Relaxed structures: P42/mnm RuO2(101) on P63/mmc Ru(0001)

1 cell of RuO2(101) on 4 of Ru(0001), with [010] along [1-100]; the film is strained by +4.6% and −0.9% in the plane and −1.6% along its normal. The learned potential PET-MAD placed the film on the substrate, for up to three pairs of terminations. DFT then relaxed up to 6 Å on each side of the interface, with the rest of the substrate held and the rest of the film rigid, and the same atoms of each slab alone.

The interface (20 O and 34 Ru atoms), relaxed in r2SCAN+rVV10:
54
Lattice="0 4.6751 0 -5.3983 0 0 0 0 38.4" pbc="T T F"
Ru -5.397 1.557 7.424
Ru -2.698 1.557 7.424
Ru -4.048 3.895 7.424
Ru -1.349 3.895 7.424
Ru -4.049 0.779 9.476
Ru -1.349 0.779 9.476
Ru -2.699 3.117 9.476
Ru 0 3.117 9.476
Ru -2.7 1.557 11.628
Ru -0.001 1.557 11.628
Ru -4.049 3.895 11.628
Ru -1.35 3.895 11.628
Ru -4.049 0.787 13.77
Ru -1.349 0.789 13.767
Ru -5.387 3.124 13.778
Ru -2.697 3.118 13.772
Ru -2.702 1.575 15.895
Ru -0.018 1.564 15.887
Ru -4.026 3.886 15.909
Ru -1.349 3.889 15.893
Ru -5.388 3.095 17.946
Ru -4.146 0.77 17.964
Ru -1.391 0.768 17.968
Ru -2.686 3.135 18.042
O -1.857 4.353 19.633
O -4.501 0.38 19.824
Ru -2.861 1.277 20.324
Ru -0.158 3.475 20.371
O -1.2 2.06 21.052
O -3.896 2.726 21.079
O -2.668 0.398 22.138
O -5.366 4.468 22.19
Ru -1.03 1.246 22.854
Ru -3.732 3.596 22.852
O -4.787 2.131 23.589
O -2.085 2.722 23.584
O -0.848 0.384 24.635
O -3.541 4.474 24.622
Ru -4.605 1.256 25.352
Ru -1.907 3.595 25.354
O -2.992 2.143 26.099
O -0.305 2.716 26.095
O -4.419 0.384 27.113
O -1.721 4.471 27.115
Ru -2.793 1.236 27.861
Ru -0.097 3.622 27.863
O -1.165 2.133 28.561
O -3.864 2.72 28.561
O -2.647 0.332 29.633
O -5.348 4.523 29.633
Ru -0.975 1.381 30.308
Ru -3.674 3.472 30.31
O -4.881 2.243 31.002
O -2.18 2.622 31.004

The strained slab of P42/mnm RuO2(101) alone (20 O and 10 Ru atoms), relaxed in r2SCAN+rVV10:
30
Lattice="0 4.6751 0 -5.3983 0 0 0 0 25.6" pbc="T T F"
O -4.382 0.277 7.158
O -1.682 4.577 7.158
Ru -2.888 1.131 7.856
Ru -0.188 3.721 7.856
O -1.199 2.177 8.531
O -3.897 2.676 8.531
O -2.636 0.375 9.597
O -5.335 4.477 9.597
Ru -1.01 1.275 10.295
Ru -3.709 3.578 10.296
O -4.768 2.128 11.038
O -2.068 2.724 11.038
O -0.824 0.381 12.067
O -3.524 4.471 12.068
Ru -4.583 1.256 12.8
Ru -1.884 3.595 12.801
O -2.969 2.143 13.546
O -0.282 2.715 13.542
O -4.396 0.384 14.56
O -1.698 4.471 14.562
Ru -2.771 1.236 15.309
Ru -0.074 3.622 15.31
O -1.143 2.133 16.009
O -3.842 2.72 16.008
O -2.624 0.331 17.081
O -5.326 4.522 17.081
Ru -0.952 1.381 17.755
Ru -3.651 3.472 17.758
O -4.859 2.242 18.45
O -2.158 2.622 18.451
